Relaxed structures from a DFT study of an adlayer of atomic O on N-terminated ε-TaN(10-11)

They can include metastable forms and reference structures, such as a clean host or a free molecule. Learned potentials proposed many of the starting structures, and made any amorphous part.

A slab (N48O8Ta48), relaxed in rev-vdW-DF2 with the first 56 atoms held:
104
Lattice="10.7408 0 0 0 10.4199 0 0 0 25" pbc="T T F"
N 3.712 1.023 6
N 9.083 3.628 6
N 3.712 6.233 6
N 9.083 8.838 6
Ta 5.541 0 6.553
Ta 0.17 2.605 6.553
Ta 5.541 5.21 6.553
Ta 0.17 7.815 6.553
Ta 2.224 0 6.961
N 7.594 0.559 6.961
Ta 7.594 2.605 6.961
N 2.224 3.164 6.961
Ta 2.224 5.21 6.961
N 7.594 5.769 6.961
Ta 7.594 7.815 6.961
N 2.224 8.374 6.961
Ta 9.648 0 7.369
Ta 4.277 2.605 7.369
Ta 9.648 5.21 7.369
Ta 4.277 7.815 7.369
N 0.735 1.023 7.922
N 6.106 3.628 7.922
N 0.735 6.233 7.922
N 6.106 8.838 7.922
N 5.292 1.023 8.447
N 10.662 3.628 8.447
N 5.292 6.233 8.447
N 10.662 8.838 8.447
Ta 7.12 0 9
Ta 1.75 2.605 9
Ta 7.12 5.21 9
Ta 1.75 7.815 9
Ta 3.803 0 9.408
N 9.174 0.559 9.408
Ta 9.174 2.605 9.408
N 3.803 3.164 9.408
Ta 3.803 5.21 9.408
N 9.174 5.769 9.408
Ta 9.174 7.815 9.408
N 3.803 8.374 9.408
Ta 0.486 0 9.816
Ta 5.857 2.605 9.816
Ta 0.486 5.21 9.816
Ta 5.857 7.815 9.816
N 2.315 1.023 10.369
N 7.685 3.628 10.369
N 2.315 6.233 10.369
N 7.685 8.838 10.369
N 6.872 1.023 10.894
N 1.501 3.628 10.894
N 6.872 6.233 10.894
N 1.501 8.838 10.894
Ta 8.7 0 11.447
Ta 3.33 2.605 11.447
Ta 8.7 5.21 11.447
Ta 3.33 7.815 11.447
Ta 0.019 2.566 11.829
N 0.005 5.768 11.834
Ta 10.736 7.811 11.826
N 5.363 8.37 11.849
Ta 5.371 10.412 11.825
N 10.739 0.524 11.869
N 5.383 3.164 11.891
Ta 5.39 5.196 11.855
Ta 7.428 7.824 12.235
Ta 7.437 2.624 12.284
Ta 2.069 5.215 12.253
Ta 2.042 10.398 12.268
N 3.909 1.035 12.796
N 9.305 3.613 12.759
N 3.912 6.234 12.795
N 9.269 8.842 12.779
N 8.448 1.043 13.337
N 3.076 3.643 13.339
N 8.45 6.249 13.333
N 3.047 8.851 13.328
Ta 10.366 5.122 13.917
Ta 4.974 2.661 14.091
Ta 4.897 7.838 14.063
N 6.872 8.383 14.121
Ta 10.277 10.303 14.111
N 1.544 0.41 14.244
Ta 1.623 2.458 14.244
N 1.54 5.715 14.22
Ta 6.927 10.39 14.244
N 7 3.216 14.273
Ta 1.507 7.736 14.269
Ta 7.076 5.254 14.478
Ta 3.734 0.085 14.682
Ta 9.192 2.632 14.686
Ta 3.715 5.301 14.696
Ta 8.825 7.799 14.815
N 0.26 3.533 15.034
N 5.54 1.019 15.081
N 5.48 6.239 15.07
N 0.012 8.568 15.177
O 3.207 1.91 15.343
O 8.877 4.546 15.278
O 3.17 7.145 15.302
O 8.528 9.729 15.302
O 9.958 1.198 15.622
O 4.575 3.886 15.615
O 4.567 9.093 15.601
O 7.982 6.658 15.95

A slab (N48O8Ta48), relaxed in rev-vdW-DF2 with the first 56 atoms held:
104
Lattice="10.7408 0 0 0 10.4199 0 0 0 25" pbc="T T F"
N 3.712 1.023 6
N 9.083 3.628 6
N 3.712 6.233 6
N 9.083 8.838 6
Ta 5.541 0 6.553
Ta 0.17 2.605 6.553
Ta 5.541 5.21 6.553
Ta 0.17 7.815 6.553
Ta 2.224 0 6.961
N 7.594 0.559 6.961
Ta 7.594 2.605 6.961
N 2.224 3.164 6.961
Ta 2.224 5.21 6.961
N 7.594 5.769 6.961
Ta 7.594 7.815 6.961
N 2.224 8.374 6.961
Ta 9.648 0 7.369
Ta 4.277 2.605 7.369
Ta 9.648 5.21 7.369
Ta 4.277 7.815 7.369
N 0.735 1.023 7.922
N 6.106 3.628 7.922
N 0.735 6.233 7.922
N 6.106 8.838 7.922
N 5.292 1.023 8.447
N 10.662 3.628 8.447
N 5.292 6.233 8.447
N 10.662 8.838 8.447
Ta 7.12 0 9
Ta 1.75 2.605 9
Ta 7.12 5.21 9
Ta 1.75 7.815 9
Ta 3.803 0 9.408
N 9.174 0.559 9.408
Ta 9.174 2.605 9.408
N 3.803 3.164 9.408
Ta 3.803 5.21 9.408
N 9.174 5.769 9.408
Ta 9.174 7.815 9.408
N 3.803 8.374 9.408
Ta 0.486 0 9.816
Ta 5.857 2.605 9.816
Ta 0.486 5.21 9.816
Ta 5.857 7.815 9.816
N 2.315 1.023 10.369
N 7.685 3.628 10.369
N 2.315 6.233 10.369
N 7.685 8.838 10.369
N 6.872 1.023 10.894
N 1.501 3.628 10.894
N 6.872 6.233 10.894
N 1.501 8.838 10.894
Ta 8.7 0 11.447
Ta 3.33 2.605 11.447
Ta 8.7 5.21 11.447
Ta 3.33 7.815 11.447
Ta 5.384 0.004 11.848
Ta 0.032 2.562 11.841
Ta 5.367 5.21 11.847
N 10.733 5.77 11.846
N 0.005 0.508 11.889
N 5.407 3.192 11.895
Ta 0.006 7.809 11.853
N 5.378 8.363 11.87
Ta 2.021 5.208 12.225
Ta 7.455 7.83 12.243
Ta 7.482 2.601 12.265
Ta 2.049 10.401 12.28
N 3.749 6.236 12.687
N 3.921 1.049 12.812
N 9.322 3.619 12.762
N 9.256 8.81 12.818
N 8.48 1.013 13.344
N 3.14 3.667 13.339
N 3.049 8.855 13.346
N 8.397 6.174 13.416
N 5.758 6.055 13.772
Ta 10.386 5.127 13.923
Ta 4.875 7.966 14.001
Ta 5.073 2.602 14.05
N 6.857 8.38 14.142
Ta 10.289 10.274 14.119
Ta 1.661 2.486 14.236
N 1.582 5.739 14.244
N 1.578 0.442 14.298
N 7.124 3.153 14.265
Ta 1.498 7.746 14.284
Ta 6.952 10.4 14.253
Ta 3.747 5.341 14.494
Ta 3.748 0.154 14.699
Ta 9.264 2.602 14.673
Ta 8.781 7.723 14.846
Ta 7.073 5.078 14.872
N 0.314 3.534 15.048
N 5.578 1.03 15.135
N 10.722 8.506 15.198
O 3.349 2.075 15.322
O 3.464 7.045 15.31
O 8.532 9.669 15.303
O 8.955 4.531 15.352
O 5.131 4.26 15.458
O 9.963 1.159 15.638
O 4.562 9.114 15.598
O 7.782 6.602 16.023

A slab (N48O8Ta48), relaxed in rev-vdW-DF2 with the first 56 atoms held:
104
Lattice="10.7408 0 0 0 10.4199 0 0 0 25" pbc="T T F"
N 3.712 1.023 6
N 9.083 3.628 6
N 3.712 6.233 6
N 9.083 8.838 6
Ta 5.541 0 6.553
Ta 0.17 2.605 6.553
Ta 5.541 5.21 6.553
Ta 0.17 7.815 6.553
Ta 2.224 0 6.961
N 7.594 0.559 6.961
Ta 7.594 2.605 6.961
N 2.224 3.164 6.961
Ta 2.224 5.21 6.961
N 7.594 5.769 6.961
Ta 7.594 7.815 6.961
N 2.224 8.374 6.961
Ta 9.648 0 7.369
Ta 4.277 2.605 7.369
Ta 9.648 5.21 7.369
Ta 4.277 7.815 7.369
N 0.735 1.023 7.922
N 6.106 3.628 7.922
N 0.735 6.233 7.922
N 6.106 8.838 7.922
N 5.292 1.023 8.447
N 10.662 3.628 8.447
N 5.292 6.233 8.447
N 10.662 8.838 8.447
Ta 7.12 0 9
Ta 1.75 2.605 9
Ta 7.12 5.21 9
Ta 1.75 7.815 9
Ta 3.803 0 9.408
N 9.174 0.559 9.408
Ta 9.174 2.605 9.408
N 3.803 3.164 9.408
Ta 3.803 5.21 9.408
N 9.174 5.769 9.408
Ta 9.174 7.815 9.408
N 3.803 8.374 9.408
Ta 0.486 0 9.816
Ta 5.857 2.605 9.816
Ta 0.486 5.21 9.816
Ta 5.857 7.815 9.816
N 2.315 1.023 10.369
N 7.685 3.628 10.369
N 2.315 6.233 10.369
N 7.685 8.838 10.369
N 6.872 1.023 10.894
N 1.501 3.628 10.894
N 6.872 6.233 10.894
N 1.501 8.838 10.894
Ta 8.7 0 11.447
Ta 3.33 2.605 11.447
Ta 8.7 5.21 11.447
Ta 3.33 7.815 11.447
Ta 0.015 2.596 11.833
Ta 10.713 7.857 11.79
N 5.365 8.393 11.843
Ta 5.362 0.012 11.865
N 10.733 0.547 11.858
N 5.381 3.139 11.89
Ta 5.401 5.186 11.859
N 0.028 5.829 11.885
Ta 2.135 5.188 12.2
Ta 7.452 7.836 12.236
Ta 7.433 2.618 12.283
Ta 2.03 10.402 12.293
N 9.297 3.662 12.781
N 3.932 6.207 12.79
N 9.3 8.868 12.8
N 3.844 0.989 12.86
N 8.406 1.057 13.349
N 3.072 3.589 13.312
N 8.435 6.265 13.373
N 2.92 8.683 13.418
Ta 4.935 7.769 13.92
Ta 10.188 0.108 14.027
Ta 4.935 2.54 14
Ta 10.468 5.32 14.038
N 1.741 5.865 14.031
Ta 1.528 2.573 14.14
N 6.842 8.452 14.119
N 1.489 0.598 14.226
Ta 6.821 0.017 14.278
N 6.936 3.158 14.318
Ta 6.96 5.216 14.446
Ta 9.136 2.794 14.674
Ta 3.614 5.194 14.847
Ta 3.518 10.196 14.778
Ta 8.662 7.712 14.929
N 5.272 0.853 15.136
N 0.268 3.688 15.056
N 5.317 6.119 15.086
N 10.573 7.12 15.176
Ta 1.752 7.57 15.198
O 8.799 4.632 15.298
O 8.835 9.615 15.298
O 9.864 1.325 15.605
O 4.189 3.515 15.608
O 4.488 8.693 15.564
O 2.09 9.282 15.94
O 7.655 6.665 15.996
O 2.761 6.347 16.255

A slab (N48O8Ta48), relaxed in rev-vdW-DF2 with the first 56 atoms held:
104
Lattice="10.7408 0 0 0 10.4199 0 0 0 25" pbc="T T F"
N 3.712 1.023 6
N 9.083 3.628 6
N 3.712 6.233 6
N 9.083 8.838 6
Ta 5.541 0 6.553
Ta 0.17 2.605 6.553
Ta 5.541 5.21 6.553
Ta 0.17 7.815 6.553
Ta 2.224 0 6.961
N 7.594 0.559 6.961
Ta 7.594 2.605 6.961
N 2.224 3.164 6.961
Ta 2.224 5.21 6.961
N 7.594 5.769 6.961
Ta 7.594 7.815 6.961
N 2.224 8.374 6.961
Ta 9.648 0 7.369
Ta 4.277 2.605 7.369
Ta 9.648 5.21 7.369
Ta 4.277 7.815 7.369
N 0.735 1.023 7.922
N 6.106 3.628 7.922
N 0.735 6.233 7.922
N 6.106 8.838 7.922
N 5.292 1.023 8.447
N 10.662 3.628 8.447
N 5.292 6.233 8.447
N 10.662 8.838 8.447
Ta 7.12 0 9
Ta 1.75 2.605 9
Ta 7.12 5.21 9
Ta 1.75 7.815 9
Ta 3.803 0 9.408
N 9.174 0.559 9.408
Ta 9.174 2.605 9.408
N 3.803 3.164 9.408
Ta 3.803 5.21 9.408
N 9.174 5.769 9.408
Ta 9.174 7.815 9.408
N 3.803 8.374 9.408
Ta 0.486 0 9.816
Ta 5.857 2.605 9.816
Ta 0.486 5.21 9.816
Ta 5.857 7.815 9.816
N 2.315 1.023 10.369
N 7.685 3.628 10.369
N 2.315 6.233 10.369
N 7.685 8.838 10.369
N 6.872 1.023 10.894
N 1.501 3.628 10.894
N 6.872 6.233 10.894
N 1.501 8.838 10.894
Ta 8.7 0 11.447
Ta 3.33 2.605 11.447
Ta 8.7 5.21 11.447
Ta 3.33 7.815 11.447
Ta 0.013 2.584 11.835
Ta 5.383 5.189 11.835
Ta 0.013 7.794 11.835
Ta 5.383 10.399 11.835
N -0.001 0.544 11.863
N 5.37 3.149 11.863
N -0.001 5.755 11.863
N 5.37 8.36 11.863
Ta 2.057 0.003 12.256
Ta 7.428 2.608 12.256
Ta 2.057 5.214 12.256
Ta 7.428 7.819 12.256
N 3.92 1.034 12.787
N 9.29 3.638 12.786
N 3.92 6.243 12.786
N 9.29 8.848 12.787
N 8.433 1.052 13.333
N 3.063 3.657 13.333
N 8.433 6.262 13.333
N 3.063 8.867 13.333
Ta 10.309 0.035 14.068
Ta 4.938 2.64 14.068
Ta 10.308 5.245 14.069
Ta 4.938 7.85 14.068
N 1.567 0.514 14.205
N 6.937 3.119 14.205
N 1.566 5.725 14.205
N 6.937 8.33 14.204
Ta 1.578 2.539 14.264
Ta 6.947 5.145 14.264
Ta 1.577 7.75 14.264
Ta 6.947 10.355 14.264
Ta 3.737 0.092 14.681
Ta 9.107 2.696 14.68
Ta 3.737 5.301 14.681
Ta 9.106 7.907 14.681
N 5.545 1.004 15.068
N 0.176 3.608 15.066
N 5.546 6.213 15.067
N 0.175 8.818 15.067
O 3.219 1.931 15.31
O 8.591 4.536 15.309
O 3.22 7.141 15.309
O 8.59 9.746 15.31
O 9.95 1.28 15.602
O 4.579 3.885 15.603
O 9.948 6.49 15.602
O 4.579 9.095 15.603

A slab (N48O12Ta48), relaxed in rev-vdW-DF2 with the first 56 atoms held:
108
Lattice="10.7408 0 0 0 10.4199 0 0 0 25" pbc="T T F"
N 3.712 1.023 6
N 9.083 3.628 6
N 3.712 6.233 6
N 9.083 8.838 6
Ta 5.541 0 6.553
Ta 0.17 2.605 6.553
Ta 5.541 5.21 6.553
Ta 0.17 7.815 6.553
Ta 2.224 0 6.961
N 7.594 0.559 6.961
Ta 7.594 2.605 6.961
N 2.224 3.164 6.961
Ta 2.224 5.21 6.961
N 7.594 5.769 6.961
Ta 7.594 7.815 6.961
N 2.224 8.374 6.961
Ta 9.648 0 7.369
Ta 4.277 2.605 7.369
Ta 9.648 5.21 7.369
Ta 4.277 7.815 7.369
N 0.735 1.023 7.922
N 6.106 3.628 7.922
N 0.735 6.233 7.922
N 6.106 8.838 7.922
N 5.292 1.023 8.447
N 10.662 3.628 8.447
N 5.292 6.233 8.447
N 10.662 8.838 8.447
Ta 7.12 0 9
Ta 1.75 2.605 9
Ta 7.12 5.21 9
Ta 1.75 7.815 9
Ta 3.803 0 9.408
N 9.174 0.559 9.408
Ta 9.174 2.605 9.408
N 3.803 3.164 9.408
Ta 3.803 5.21 9.408
N 9.174 5.769 9.408
Ta 9.174 7.815 9.408
N 3.803 8.374 9.408
Ta 0.486 0 9.816
Ta 5.857 2.605 9.816
Ta 0.486 5.21 9.816
Ta 5.857 7.815 9.816
N 2.315 1.023 10.369
N 7.685 3.628 10.369
N 2.315 6.233 10.369
N 7.685 8.838 10.369
N 6.872 1.023 10.894
N 1.501 3.628 10.894
N 6.872 6.233 10.894
N 1.501 8.838 10.894
Ta 8.7 0 11.447
Ta 3.33 2.605 11.447
Ta 8.7 5.21 11.447
Ta 3.33 7.815 11.447
N 5.38 3.19 11.833
Ta 5.349 5.223 11.755
Ta 5.382 10.408 11.84
N 0.021 0.607 11.859
Ta 10.731 2.627 11.932
N 0.035 5.707 11.889
Ta 0.02 7.782 11.863
N 5.378 8.371 11.871
Ta 7.427 2.608 12.246
Ta 2.165 5.222 12.243
Ta 2.083 10.401 12.227
Ta 7.462 7.85 12.267
N 9.137 3.67 12.741
N 3.945 6.253 12.742
N 3.896 0.991 12.802
N 9.286 8.846 12.771
N 8.444 1.001 13.341
N 3.126 3.541 13.355
N 8.425 6.227 13.367
N 3.004 8.772 13.381
Ta 5.016 2.535 13.924
N 1.589 0.687 14.046
N 0.249 3.077 14.041
Ta 10.218 5.096 13.992
Ta 4.858 7.744 14.042
N 6.899 3.278 14.169
N 1.528 5.62 14.181
Ta 1.466 7.683 14.201
N 6.791 8.375 14.188
Ta 10.374 10.04 14.168
Ta 6.958 10.417 14.426
Ta 8.781 2.432 14.813
Ta 3.549 0.009 14.884
Ta 8.558 7.479 14.991
N 5.291 0.95 15.06
Ta 2.967 4.513 15.058
N 5.31 6.307 15.335
O 10.282 6.594 15.315
N 0.674 8.968 15.316
O 8.754 9.409 15.306
Ta 1.206 1.925 15.468
O 4.79 3.848 15.456
O 8.941 4.28 15.453
O 3.893 6.237 15.538
O 4.257 8.85 15.62
O 10.238 1.152 15.75
Ta 6.742 4.763 15.739
O 7.713 1.302 15.828
O 7.636 6.516 16.24
O 2.73 0.981 16.316
O 1.899 3.603 16.285
O 6.714 4.039 17.301

A slab (N48O12Ta48), relaxed in rev-vdW-DF2 with the first 56 atoms held:
108
Lattice="10.7408 0 0 0 10.4199 0 0 0 25" pbc="T T F"
N 3.712 1.023 6
N 9.083 3.628 6
N 3.712 6.233 6
N 9.083 8.838 6
Ta 5.541 0 6.553
Ta 0.17 2.605 6.553
Ta 5.541 5.21 6.553
Ta 0.17 7.815 6.553
Ta 2.224 0 6.961
N 7.594 0.559 6.961
Ta 7.594 2.605 6.961
N 2.224 3.164 6.961
Ta 2.224 5.21 6.961
N 7.594 5.769 6.961
Ta 7.594 7.815 6.961
N 2.224 8.374 6.961
Ta 9.648 0 7.369
Ta 4.277 2.605 7.369
Ta 9.648 5.21 7.369
Ta 4.277 7.815 7.369
N 0.735 1.023 7.922
N 6.106 3.628 7.922
N 0.735 6.233 7.922
N 6.106 8.838 7.922
N 5.292 1.023 8.447
N 10.662 3.628 8.447
N 5.292 6.233 8.447
N 10.662 8.838 8.447
Ta 7.12 0 9
Ta 1.75 2.605 9
Ta 7.12 5.21 9
Ta 1.75 7.815 9
Ta 3.803 0 9.408
N 9.174 0.559 9.408
Ta 9.174 2.605 9.408
N 3.803 3.164 9.408
Ta 3.803 5.21 9.408
N 9.174 5.769 9.408
Ta 9.174 7.815 9.408
N 3.803 8.374 9.408
Ta 0.486 0 9.816
Ta 5.857 2.605 9.816
Ta 0.486 5.21 9.816
Ta 5.857 7.815 9.816
N 2.315 1.023 10.369
N 7.685 3.628 10.369
N 2.315 6.233 10.369
N 7.685 8.838 10.369
N 6.872 1.023 10.894
N 1.501 3.628 10.894
N 6.872 6.233 10.894
N 1.501 8.838 10.894
Ta 8.7 0 11.447
Ta 3.33 2.605 11.447
Ta 8.7 5.21 11.447
Ta 3.33 7.815 11.447
Ta 5.379 5.209 11.822
Ta 0.006 7.809 11.827
Ta 5.372 10.415 11.831
N 0.032 0.568 11.881
Ta 0.013 2.595 11.885
N 5.395 3.16 11.856
N 0.02 5.751 11.882
N 5.364 8.387 11.879
Ta 7.448 2.602 12.239
Ta 2.163 5.209 12.228
Ta 7.411 7.834 12.265
Ta 2.093 10.399 12.255
N 9.175 3.656 12.713
N 3.884 6.251 12.677
N 3.885 0.992 12.819
N 9.313 8.805 12.829
N 8.521 1.004 13.373
N 3.2 3.613 13.361
N 8.406 6.22 13.36
N 3.008 8.714 13.402
N 0.37 3.052 13.899
Ta 10.32 4.993 13.92
Ta 4.974 2.492 13.973
N 1.582 0.622 14.102
N 1.514 5.518 14.11
Ta 4.818 7.567 14.089
Ta 10.425 10.212 14.067
N 6.922 3.171 14.197
N 6.768 8.399 14.203
Ta 7.013 0.013 14.47
Ta 7.043 5.145 14.459
Ta 1.569 7.581 14.503
N 5.255 5.684 14.803
Ta 8.837 2.413 14.859
Ta 8.602 7.646 14.922
N 5.316 0.781 14.983
Ta 3.298 4.774 15.015
O 10.386 6.766 14.984
Ta 3.494 10.309 14.961
O 8.857 9.506 15.341
O 9.058 4.306 15.361
O 3.169 6.755 15.388
Ta 1.368 2.135 15.458
N 0.594 9.058 15.495
O 4.51 3.337 15.622
O 4.539 8.827 15.577
O 7.77 1.317 15.892
O 10.385 1.427 15.864
O 1.981 9.06 15.885
O 7.692 6.435 15.968
O 1.979 3.832 16.136
O 2.84 1.147 16.266

A slab (N48O12Ta48), relaxed in rev-vdW-DF2 with the first 56 atoms held:
108
Lattice="10.7408 0 0 0 10.4199 0 0 0 25" pbc="T T F"
N 3.712 1.023 6
N 9.083 3.628 6
N 3.712 6.233 6
N 9.083 8.838 6
Ta 5.541 0 6.553
Ta 0.17 2.605 6.553
Ta 5.541 5.21 6.553
Ta 0.17 7.815 6.553
Ta 2.224 0 6.961
N 7.594 0.559 6.961
Ta 7.594 2.605 6.961
N 2.224 3.164 6.961
Ta 2.224 5.21 6.961
N 7.594 5.769 6.961
Ta 7.594 7.815 6.961
N 2.224 8.374 6.961
Ta 9.648 0 7.369
Ta 4.277 2.605 7.369
Ta 9.648 5.21 7.369
Ta 4.277 7.815 7.369
N 0.735 1.023 7.922
N 6.106 3.628 7.922
N 0.735 6.233 7.922
N 6.106 8.838 7.922
N 5.292 1.023 8.447
N 10.662 3.628 8.447
N 5.292 6.233 8.447
N 10.662 8.838 8.447
Ta 7.12 0 9
Ta 1.75 2.605 9
Ta 7.12 5.21 9
Ta 1.75 7.815 9
Ta 3.803 0 9.408
N 9.174 0.559 9.408
Ta 9.174 2.605 9.408
N 3.803 3.164 9.408
Ta 3.803 5.21 9.408
N 9.174 5.769 9.408
Ta 9.174 7.815 9.408
N 3.803 8.374 9.408
Ta 0.486 0 9.816
Ta 5.857 2.605 9.816
Ta 0.486 5.21 9.816
Ta 5.857 7.815 9.816
N 2.315 1.023 10.369
N 7.685 3.628 10.369
N 2.315 6.233 10.369
N 7.685 8.838 10.369
N 6.872 1.023 10.894
N 1.501 3.628 10.894
N 6.872 6.233 10.894
N 1.501 8.838 10.894
Ta 8.7 0 11.447
Ta 3.33 2.605 11.447
Ta 8.7 5.21 11.447
Ta 3.33 7.815 11.447
Ta 0.021 7.794 11.838
Ta 5.376 10.409 11.838
N 0.036 0.564 11.867
Ta 10.734 2.602 11.898
N 5.428 3.155 11.9
Ta 5.41 5.22 11.906
N 0.02 5.738 11.886
N 5.369 8.374 11.864
Ta 2.124 5.208 12.227
Ta 7.436 7.837 12.25
Ta 7.477 2.57 12.265
Ta 2.087 10.399 12.257
N 3.841 6.253 12.639
N 9.164 3.666 12.711
N 9.296 8.808 12.737
N 3.865 0.997 12.812
N 3.184 3.609 13.307
N 8.576 0.969 13.387
N 8.386 6.187 13.357
N 3.075 8.747 13.441
Ta 5.007 2.423 13.945
N 0.302 3.037 13.94
Ta 10.271 5.013 13.931
Ta 4.851 7.482 13.93
Ta 10.429 10.091 14.018
N 1.509 0.662 14.098
N 1.528 5.546 14.149
N 6.962 3.044 14.243
N 6.707 8.339 14.229
N 5.405 5.506 14.386
Ta 1.612 7.573 14.52
Ta 7.031 10.377 14.463
Ta 3.338 0.015 14.896
Ta 8.889 2.325 14.911
Ta 3.389 4.791 14.889
Ta 8.545 7.47 14.905
N 5.243 0.548 14.984
O 10.386 6.756 15.076
O 8.904 9.362 15.236
O 3.421 6.834 15.314
O 9.034 4.274 15.411
Ta 1.333 2.241 15.534
Ta 6.952 4.755 15.513
N 0.663 9.04 15.513
O 4.495 3.291 15.559
O 7.834 1.132 15.893
O 2.112 9.056 15.874
O 2.059 3.894 16.1
O 10.391 1.786 16.216
O 7.659 6.514 16.201
O 2.734 1.137 16.325
O 6.511 4.121 17.059

A slab (N48O12Ta48), relaxed in rev-vdW-DF2 with the first 56 atoms held:
108
Lattice="10.7408 0 0 0 10.4199 0 0 0 25" pbc="T T F"
N 3.712 1.023 6
N 9.083 3.628 6
N 3.712 6.233 6
N 9.083 8.838 6
Ta 5.541 0 6.553
Ta 0.17 2.605 6.553
Ta 5.541 5.21 6.553
Ta 0.17 7.815 6.553
Ta 2.224 0 6.961
N 7.594 0.559 6.961
Ta 7.594 2.605 6.961
N 2.224 3.164 6.961
Ta 2.224 5.21 6.961
N 7.594 5.769 6.961
Ta 7.594 7.815 6.961
N 2.224 8.374 6.961
Ta 9.648 0 7.369
Ta 4.277 2.605 7.369
Ta 9.648 5.21 7.369
Ta 4.277 7.815 7.369
N 0.735 1.023 7.922
N 6.106 3.628 7.922
N 0.735 6.233 7.922
N 6.106 8.838 7.922
N 5.292 1.023 8.447
N 10.662 3.628 8.447
N 5.292 6.233 8.447
N 10.662 8.838 8.447
Ta 7.12 0 9
Ta 1.75 2.605 9
Ta 7.12 5.21 9
Ta 1.75 7.815 9
Ta 3.803 0 9.408
N 9.174 0.559 9.408
Ta 9.174 2.605 9.408
N 3.803 3.164 9.408
Ta 3.803 5.21 9.408
N 9.174 5.769 9.408
Ta 9.174 7.815 9.408
N 3.803 8.374 9.408
Ta 0.486 0 9.816
Ta 5.857 2.605 9.816
Ta 0.486 5.21 9.816
Ta 5.857 7.815 9.816
N 2.315 1.023 10.369
N 7.685 3.628 10.369
N 2.315 6.233 10.369
N 7.685 8.838 10.369
N 6.872 1.023 10.894
N 1.501 3.628 10.894
N 6.872 6.233 10.894
N 1.501 8.838 10.894
Ta 8.7 0 11.447
Ta 3.33 2.605 11.447
Ta 8.7 5.21 11.447
Ta 3.33 7.815 11.447
N 5.392 3.164 11.836
Ta 5.391 5.214 11.823
Ta 0.007 7.764 11.846
N 5.356 8.398 11.794
Ta 5.356 10.419 11.8
N 0.026 0.579 11.894
Ta 0.006 2.61 11.913
N 0.028 5.701 11.865
Ta 7.421 2.614 12.248
Ta 2.198 5.196 12.197
Ta 7.37 7.842 12.325
Ta 2.104 10.387 12.292
N 3.872 1.034 12.679
N 9.149 3.654 12.719
N 3.916 6.263 12.684
N 9.292 8.806 12.84
N 8.441 1.007 13.368
N 3.246 3.615 13.353
N 8.504 6.255 13.365
N 3.031 8.705 13.5
N 0.318 2.966 13.946
Ta 10.327 4.986 13.931
Ta 4.926 2.419 13.961
Ta 10.306 10.351 13.989
N 1.532 5.426 14.054
N 1.578 0.556 14.181
N 6.836 3.212 14.189
Ta 4.769 7.442 14.243
N 6.587 8.404 14.204
Ta 1.502 7.461 14.36
Ta 7.112 5.239 14.524
Ta 6.927 10.365 14.463
N 5.092 0.601 14.905
Ta 8.683 2.401 14.889
N 5.265 5.603 14.911
Ta 9.047 7.66 14.882
Ta 3.244 4.668 15.072
N 0.186 8.809 15.176
O 8.676 9.582 15.246
Ta 3.373 10.116 15.216
O 8.922 4.278 15.354
O 10.489 6.384 15.399
O 3.1 6.636 15.396
Ta 1.272 2.007 15.553
O 4.418 3.179 15.637
O 10.254 1.311 15.835
O 4.358 8.666 15.835
O 7.575 1.32 15.895
O 7.835 6.606 15.862
O 1.377 8.694 15.954
O 1.906 3.73 16.151
O 2.609 0.921 16.496

A slab (N48O14Ta48), relaxed in rev-vdW-DF2 with the first 56 atoms held:
110
Lattice="10.7408 0 0 0 10.4199 0 0 0 25" pbc="T T F"
N 3.712 1.023 6
N 9.083 3.628 6
N 3.712 6.233 6
N 9.083 8.838 6
Ta 5.541 0 6.553
Ta 0.17 2.605 6.553
Ta 5.541 5.21 6.553
Ta 0.17 7.815 6.553
Ta 2.224 0 6.961
N 7.594 0.559 6.961
Ta 7.594 2.605 6.961
N 2.224 3.164 6.961
Ta 2.224 5.21 6.961
N 7.594 5.769 6.961
Ta 7.594 7.815 6.961
N 2.224 8.374 6.961
Ta 9.648 0 7.369
Ta 4.277 2.605 7.369
Ta 9.648 5.21 7.369
Ta 4.277 7.815 7.369
N 0.735 1.023 7.922
N 6.106 3.628 7.922
N 0.735 6.233 7.922
N 6.106 8.838 7.922
N 5.292 1.023 8.447
N 10.662 3.628 8.447
N 5.292 6.233 8.447
N 10.662 8.838 8.447
Ta 7.12 0 9
Ta 1.75 2.605 9
Ta 7.12 5.21 9
Ta 1.75 7.815 9
Ta 3.803 0 9.408
N 9.174 0.559 9.408
Ta 9.174 2.605 9.408
N 3.803 3.164 9.408
Ta 3.803 5.21 9.408
N 9.174 5.769 9.408
Ta 9.174 7.815 9.408
N 3.803 8.374 9.408
Ta 0.486 0 9.816
Ta 5.857 2.605 9.816
Ta 0.486 5.21 9.816
Ta 5.857 7.815 9.816
N 2.315 1.023 10.369
N 7.685 3.628 10.369
N 2.315 6.233 10.369
N 7.685 8.838 10.369
N 6.872 1.023 10.894
N 1.501 3.628 10.894
N 6.872 6.233 10.894
N 1.501 8.838 10.894
Ta 8.7 0 11.447
Ta 3.33 2.605 11.447
Ta 8.7 5.21 11.447
Ta 3.33 7.815 11.447
Ta 0.02 7.748 11.824
Ta 5.351 10.396 11.806
N 0.062 0.527 11.872
Ta 10.738 2.574 11.921
N 5.419 3.171 11.88
Ta 5.357 5.233 11.916
N 0.024 5.709 11.871
N 5.395 8.351 11.865
Ta 2.11 5.175 12.243
Ta 2.139 0.002 12.295
Ta 7.449 2.542 12.293
Ta 7.463 7.823 12.25
N 9.22 8.832 12.628
N 3.87 1.048 12.674
N 9.139 3.644 12.687
N 3.782 6.285 12.734
N 3.151 3.577 13.305
N 8.557 0.904 13.401
N 8.496 6.23 13.392
N 3.208 8.845 13.368
N 0.622 8.088 13.744
Ta 4.909 2.398 13.861
N 0.179 2.828 14.018
Ta 10.162 4.876 13.979
Ta 4.9 7.632 13.97
Ta 10.34 9.762 14.015
N 1.412 5.488 14.125
N 1.416 0.312 14.223
N 6.905 2.775 14.335
N 6.855 8.474 14.266
Ta 6.881 0.09 14.525
N 5.245 5.688 14.572
N 4.908 0.543 14.876
Ta 8.961 2.214 14.965
Ta 3.335 4.806 14.966
Ta 8.382 7.303 15.046
Ta 3.079 9.774 15.26
O 8.814 4.151 15.372
Ta 1.178 7.068 15.404
O 4.695 3.433 15.543
O 9.386 8.97 15.475
Ta 1.321 2.006 15.561
Ta 6.657 4.45 15.66
O 10.167 6.342 15.68
O 4.421 8.405 15.656
O 8.123 0.843 15.917
O 2.138 3.618 16.03
O 5.7 0.478 16.065
O 2.788 6.259 16.117
O 7.375 6.307 16.181
O 1.736 8.718 16.186
O 2.704 0.886 16.358
O 10.42 1.829 16.387
O 6.607 3.897 17.294
